Relaxed structures: Cu5Sn4 with Au on 3 of 15 Cu sites

The cell and atoms relaxed within their starting symmetry. The learned potential PET-MAD chose the sites of any additives.

The crystal (Au3Cu12Sn12), relaxed in r2SCAN:
27
Lattice="7.4237 -0.003 -0.0083 -3.7144 6.4374 0.0023 -0.0113 -0.1013 10.397" pbc="T T T"
Cu 2.389 -0.001 0.024
Sn 5.021 -0.002 0.032
Sn 1.008 2.292 0.228
Cu 3.574 2.117 1.293
Cu -0.305 4.361 1.295
Cu 3.726 6.326 1.292
Sn 6.096 1.921 2.544
Sn 2.135 4.292 2.543
Cu 4.775 4.212 2.565
Sn 2.427 0.084 2.737
Cu 3.604 2.201 3.803
Cu -0.263 4.234 3.801
Cu 3.609 6.296 3.802
Sn 1.069 2.116 4.895
Sn 4.82 -0.046 5.007
Sn 4.779 4.218 5.26
Au 7.275 0.014 6.457
Au 3.488 2.087 6.462
Au -0.092 4.158 6.453
Sn -1.301 6.262 7.729
Cu 1.048 2.124 7.894
Sn 5.847 2.023 7.996
Sn 2.375 4.396 7.985
Cu 0.017 0.009 9.178
Cu 3.383 1.986 9.173
Cu -0.165 4.212 9.169
Sn 4.709 4.044 10.241
